Relaxed structures from a DFT study of SiH2SiH2 adsorbed on Si/Ti-terminated C54-TiSi2(131) (axes a < b < c)

They can include metastable forms and reference structures, such as a clean host or a free molecule. Learned potentials proposed many of the starting structures, and made any amorphous part.

A slab (H4Si50Ti24), relaxed in rev-vdW-DF2 with the first 36 atoms held:
78
Lattice="11.2998 0 0 -0.3276 9.7828 0 0 0 25" pbc="T T F"
Ti 2.534 0.134 6.02
Si -0.004 1.211 6
Si 8.731 2.317 6.04
Ti 6.192 3.394 6.02
Si 3.653 4.472 6
Si 1.088 5.578 6.04
Ti 9.849 6.655 6.02
Si 7.311 7.733 6
Si 4.746 8.839 6.04
Si 6.667 0.95 6.575
Si 4.103 2.057 6.615
Ti 1.564 3.134 6.596
Si 10.325 4.211 6.575
Si 7.76 5.317 6.615
Ti 5.221 6.395 6.596
Si 2.682 7.472 6.575
Si 0.117 8.578 6.615
Ti 8.879 9.656 6.596
Si 4.083 0.167 8.302
Si 1.518 1.274 8.342
Ti 10.279 2.351 8.322
Si 7.74 3.428 8.302
Si 5.175 4.535 8.342
Ti 2.636 5.612 8.322
Si 0.098 6.689 8.302
Si 8.832 7.796 8.342
Ti 6.294 8.873 8.322
Si 8.189 1.013 8.918
Ti 5.651 2.09 8.898
Si 3.112 3.168 8.878
Si 0.547 4.274 8.918
Ti 9.308 5.351 8.898
Si 6.769 6.428 8.878
Si 4.204 7.535 8.918
Ti 1.666 8.612 8.898
Si 10.427 9.69 8.878
Si 0.514 2.391 10.617
Si 4.195 5.626 10.609
Si 1.664 6.735 10.606
Si 7.808 8.912 10.589
Si 5.593 0.266 10.686
Ti 3.045 1.326 10.681
Si 9.253 3.524 10.695
Ti 6.715 4.581 10.661
Ti 10.348 7.859 10.691
Ti 9.728 1.039 11.207
Si 7.219 2.149 11.177
Ti 2.09 4.284 11.231
Si 10.898 5.41 11.186
Ti 5.737 7.566 11.24
Si 3.226 8.678 11.2
Si 4.623 3.24 11.284
Si 8.242 6.53 11.279
Si 0.622 9.781 11.278
Si 0.766 7.738 12.787
Ti 7.13 0.288 12.868
Ti 10.79 3.553 12.894
Si 8.34 4.567 12.913
Ti 3.167 6.778 12.872
Si 4.644 1.275 12.984
Si 2.001 2.463 13.004
Si 5.663 5.697 12.95
Si 9.169 9.021 12.977
Si -0.037 1.136 13.449
Si 8.726 2.12 13.515
Ti 6.211 3.245 13.457
Si 3.673 4.283 13.482
Si 1.081 5.392 13.523
Ti 9.894 6.597 13.483
Si 7.274 7.561 13.5
Si 4.814 8.665 13.513
Ti 2.156 9.729 13.508
Si 10.899 8.744 14.68
Si 3.241 7.855 15.121
H 10.393 7.194 15.175
H 2.543 9.279 15.346
H 10.92 9.178 16.113
H 3.706 7.709 16.54

A slab (H4Si50Ti24), relaxed in rev-vdW-DF2 with the first 36 atoms held:
78
Lattice="11.2998 0 0 -0.3276 9.7828 0 0 0 25" pbc="T T F"
Ti 2.534 0.134 6.02
Si -0.004 1.211 6
Si 8.731 2.317 6.04
Ti 6.192 3.394 6.02
Si 3.653 4.472 6
Si 1.088 5.578 6.04
Ti 9.849 6.655 6.02
Si 7.311 7.733 6
Si 4.746 8.839 6.04
Si 6.667 0.95 6.575
Si 4.103 2.057 6.615
Ti 1.564 3.134 6.596
Si 10.325 4.211 6.575
Si 7.76 5.317 6.615
Ti 5.221 6.395 6.596
Si 2.682 7.472 6.575
Si 0.117 8.578 6.615
Ti 8.879 9.656 6.596
Si 4.083 0.167 8.302
Si 1.518 1.274 8.342
Ti 10.279 2.351 8.322
Si 7.74 3.428 8.302
Si 5.175 4.535 8.342
Ti 2.636 5.612 8.322
Si 0.098 6.689 8.302
Si 8.832 7.796 8.342
Ti 6.294 8.873 8.322
Si 8.189 1.013 8.918
Ti 5.651 2.09 8.898
Si 3.112 3.168 8.878
Si 0.547 4.274 8.918
Ti 9.308 5.351 8.898
Si 6.769 6.428 8.878
Si 4.204 7.535 8.918
Ti 1.666 8.612 8.898
Si 10.427 9.69 8.878
Si 0.511 2.387 10.606
Si 4.153 5.66 10.603
Si 7.828 8.903 10.625
Si 5.594 0.254 10.688
Ti 3.04 1.325 10.665
Si 9.257 3.519 10.673
Ti 6.687 4.604 10.74
Si 1.603 6.783 10.678
Ti 10.367 7.855 10.659
Ti 9.73 1.04 11.195
Si 7.226 2.151 11.171
Ti 2.075 4.305 11.199
Si 10.88 5.403 11.167
Si 3.235 8.674 11.183
Si 0.949 0.006 11.274
Si 4.586 3.254 11.263
Si 8.289 6.51 11.315
Ti 5.752 7.549 11.297
Ti 7.122 0.318 12.89
Si 4.654 1.31 12.919
Si 1.972 2.46 12.943
Ti 10.8 3.536 12.872
Si 8.367 4.539 12.934
Ti 3.133 6.789 12.871
Si 0.691 7.819 12.879
Si 5.529 5.691 13.043
Si 9.34 9.019 12.99
Ti 2.529 0.011 13.461
Si 11.249 1.07 13.504
Si 8.782 2.101 13.509
Ti 6.232 3.248 13.454
Si 3.537 4.309 13.501
Si 1.102 5.373 13.5
Ti 9.905 6.496 13.484
Si 7.362 7.716 13.521
Si 4.654 8.693 13.492
Si 6.28 5.17 15.288
H 6.548 3.619 15.39
H 9.544 6.142 15.391
Si 8.045 6.647 15.486
H 5.192 5.361 16.305
H 8.126 7.526 16.697

A slab (H4Si50Ti24), relaxed in rev-vdW-DF2 with the first 36 atoms held:
78
Lattice="11.2998 0 0 -0.3276 9.7828 0 0 0 25" pbc="T T F"
Ti 2.534 0.134 6.02
Si -0.004 1.211 6
Si 8.731 2.317 6.04
Ti 6.192 3.394 6.02
Si 3.653 4.472 6
Si 1.088 5.578 6.04
Ti 9.849 6.655 6.02
Si 7.311 7.733 6
Si 4.746 8.839 6.04
Si 6.667 0.95 6.575
Si 4.103 2.057 6.615
Ti 1.564 3.134 6.596
Si 10.325 4.211 6.575
Si 7.76 5.317 6.615
Ti 5.221 6.395 6.596
Si 2.682 7.472 6.575
Si 0.117 8.578 6.615
Ti 8.879 9.656 6.596
Si 4.083 0.167 8.302
Si 1.518 1.274 8.342
Ti 10.279 2.351 8.322
Si 7.74 3.428 8.302
Si 5.175 4.535 8.342
Ti 2.636 5.612 8.322
Si 0.098 6.689 8.302
Si 8.832 7.796 8.342
Ti 6.294 8.873 8.322
Si 8.189 1.013 8.918
Ti 5.651 2.09 8.898
Si 3.112 3.168 8.878
Si 0.547 4.274 8.918
Ti 9.308 5.351 8.898
Si 6.769 6.428 8.878
Si 4.204 7.535 8.918
Ti 1.666 8.612 8.898
Si 10.427 9.69 8.878
Si 0.524 2.385 10.638
Si 4.169 5.647 10.611
Si 7.834 8.925 10.616
Si 5.603 0.252 10.676
Ti 3.053 1.316 10.67
Si 9.251 3.517 10.682
Ti 6.696 4.59 10.654
Si 1.617 6.775 10.672
Ti 10.36 7.85 10.674
Si 7.215 2.151 11.171
Ti 2.079 4.304 11.242
Si 10.85 5.41 11.203
Si 8.256 6.525 11.246
Ti 5.742 7.568 11.206
Si 3.249 8.656 11.169
Si 0.66 9.742 11.215
Ti 9.739 1.05 11.294
Si 4.597 3.268 11.273
Ti 7.139 0.272 12.886
Si 4.684 1.281 12.883
Ti 10.784 3.524 12.949
Si 8.261 4.612 12.912
Ti 3.176 6.812 12.874
Si 2.003 2.425 12.959
Si 5.634 5.736 12.951
Si 0.656 7.841 12.995
Si 9.284 8.956 12.954
Si 8.579 2.237 13.424
Ti 6.171 3.279 13.437
Si 1.142 5.452 13.433
Ti 2.261 9.756 13.434
Si 0.077 0.93 13.508
Si 3.661 4.301 13.472
Ti 9.832 6.51 13.491
Si 7.266 7.567 13.484
Si 4.783 8.635 13.529
Si 11.03 4.784 15.196
Si 10.862 2.301 15.367
H 10.023 6.023 15.363
H 0.818 2.244 16.2
H 9.719 1.989 16.286
H 0.421 4.965 16.51

A slab (H4Si50Ti24), relaxed in rev-vdW-DF2 with the first 36 atoms held:
78
Lattice="11.2998 0 0 -0.3276 9.7828 0 0 0 25" pbc="T T F"
Ti 2.534 0.134 6.02
Si -0.004 1.211 6
Si 8.731 2.317 6.04
Ti 6.192 3.394 6.02
Si 3.653 4.472 6
Si 1.088 5.578 6.04
Ti 9.849 6.655 6.02
Si 7.311 7.733 6
Si 4.746 8.839 6.04
Si 6.667 0.95 6.575
Si 4.103 2.057 6.615
Ti 1.564 3.134 6.596
Si 10.325 4.211 6.575
Si 7.76 5.317 6.615
Ti 5.221 6.395 6.596
Si 2.682 7.472 6.575
Si 0.117 8.578 6.615
Ti 8.879 9.656 6.596
Si 4.083 0.167 8.302
Si 1.518 1.274 8.342
Ti 10.279 2.351 8.322
Si 7.74 3.428 8.302
Si 5.175 4.535 8.342
Ti 2.636 5.612 8.322
Si 0.098 6.689 8.302
Si 8.832 7.796 8.342
Ti 6.294 8.873 8.322
Si 8.189 1.013 8.918
Ti 5.651 2.09 8.898
Si 3.112 3.168 8.878
Si 0.547 4.274 8.918
Ti 9.308 5.351 8.898
Si 6.769 6.428 8.878
Si 4.204 7.535 8.918
Ti 1.666 8.612 8.898
Si 10.427 9.69 8.878
Si 0.516 2.39 10.61
Si 4.184 5.663 10.621
Ti 10.374 7.84 10.65
Si 7.832 8.91 10.641
Si 5.591 0.262 10.686
Ti 3.044 1.331 10.669
Si 9.262 3.51 10.672
Ti 6.704 4.584 10.691
Si 1.612 6.767 10.661
Si 3.2 8.664 11.14
Ti 9.733 1.037 11.225
Si 7.192 2.139 11.203
Ti 2.09 4.309 11.204
Si 10.883 5.403 11.175
Si 8.288 6.508 11.247
Si 0.934 0.011 11.278
Si 4.602 3.27 11.264
Ti 5.735 7.587 11.298
Ti 7.137 0.251 12.948
Si 4.627 1.327 12.907
Ti 10.819 3.553 12.872
Ti 3.151 6.802 12.874
Si 0.703 7.79 12.875
Si 1.983 2.478 12.954
Si 8.321 4.561 12.972
Si 5.622 5.714 12.989
Si 9.374 8.977 12.963
Ti 2.516 0.013 13.417
Si 8.789 2.165 13.388
Ti 9.898 6.501 13.441
Si 7.437 7.498 13.402
Si 0.013 1.073 13.495
Ti 6.184 3.267 13.504
Si 3.611 4.309 13.486
Si 1.127 5.369 13.536
Si 4.623 8.731 13.482
Si 7.504 1.519 15.245
H 6.515 2.751 15.402
Si 5.849 9.317 15.438
H 5.072 0.204 16.221
H 6.498 8.311 16.336
H 8.287 1.677 16.51

A slab (H4Si50Ti24), relaxed in rev-vdW-DF2 with the first 36 atoms held:
78
Lattice="11.2998 0 0 -0.3276 9.7828 0 0 0 25" pbc="T T F"
Ti 2.534 0.134 6.02
Si -0.004 1.211 6
Si 8.731 2.317 6.04
Ti 6.192 3.394 6.02
Si 3.653 4.472 6
Si 1.088 5.578 6.04
Ti 9.849 6.655 6.02
Si 7.311 7.733 6
Si 4.746 8.839 6.04
Si 6.667 0.95 6.575
Si 4.103 2.057 6.615
Ti 1.564 3.134 6.596
Si 10.325 4.211 6.575
Si 7.76 5.317 6.615
Ti 5.221 6.395 6.596
Si 2.682 7.472 6.575
Si 0.117 8.578 6.615
Ti 8.879 9.656 6.596
Si 4.083 0.167 8.302
Si 1.518 1.274 8.342
Ti 10.279 2.351 8.322
Si 7.74 3.428 8.302
Si 5.175 4.535 8.342
Ti 2.636 5.612 8.322
Si 0.098 6.689 8.302
Si 8.832 7.796 8.342
Ti 6.294 8.873 8.322
Si 8.189 1.013 8.918
Ti 5.651 2.09 8.898
Si 3.112 3.168 8.878
Si 0.547 4.274 8.918
Ti 9.308 5.351 8.898
Si 6.769 6.428 8.878
Si 4.204 7.535 8.918
Ti 1.666 8.612 8.898
Si 10.427 9.69 8.878
Si 0.537 2.365 10.609
Si 9.306 3.474 10.606
Si 4.15 5.651 10.589
Si 7.83 8.913 10.618
Si 5.595 0.263 10.696
Ti 3.057 1.319 10.66
Ti 6.689 4.598 10.692
Si 1.608 6.787 10.686
Ti 10.36 7.848 10.68
Ti 9.733 1.023 11.231
Si 7.24 2.148 11.188
Ti 2.079 4.304 11.238
Si 10.868 5.416 11.2
Ti 5.744 7.56 11.207
Si 3.234 8.669 11.177
Si 4.585 3.268 11.279
Si 8.265 6.519 11.277
Si 0.638 9.762 11.285
Si 8.408 4.476 12.788
Ti 7.131 0.29 12.895
Si 4.681 1.305 12.913
Ti 10.809 3.515 12.873
Ti 3.145 6.809 12.869
Si 2.006 2.436 12.951
Si 5.511 5.758 12.977
Si 0.66 7.796 12.982
Si 9.315 8.984 13.004
Si 0.019 1.019 13.481
Si 8.721 2.129 13.519
Ti 6.235 3.334 13.482
Si 3.614 4.299 13.501
Si 1.154 5.403 13.507
Ti 9.801 6.467 13.51
Si 7.277 7.656 13.45
Si 4.741 8.64 13.516
Ti 2.226 9.766 13.457
Si 7.24 5.479 14.681
Si 10.887 4.587 15.123
H 6.728 3.93 15.175
H 10.194 6.015 15.347
H 7.263 5.914 16.114
H 0.067 4.452 16.537
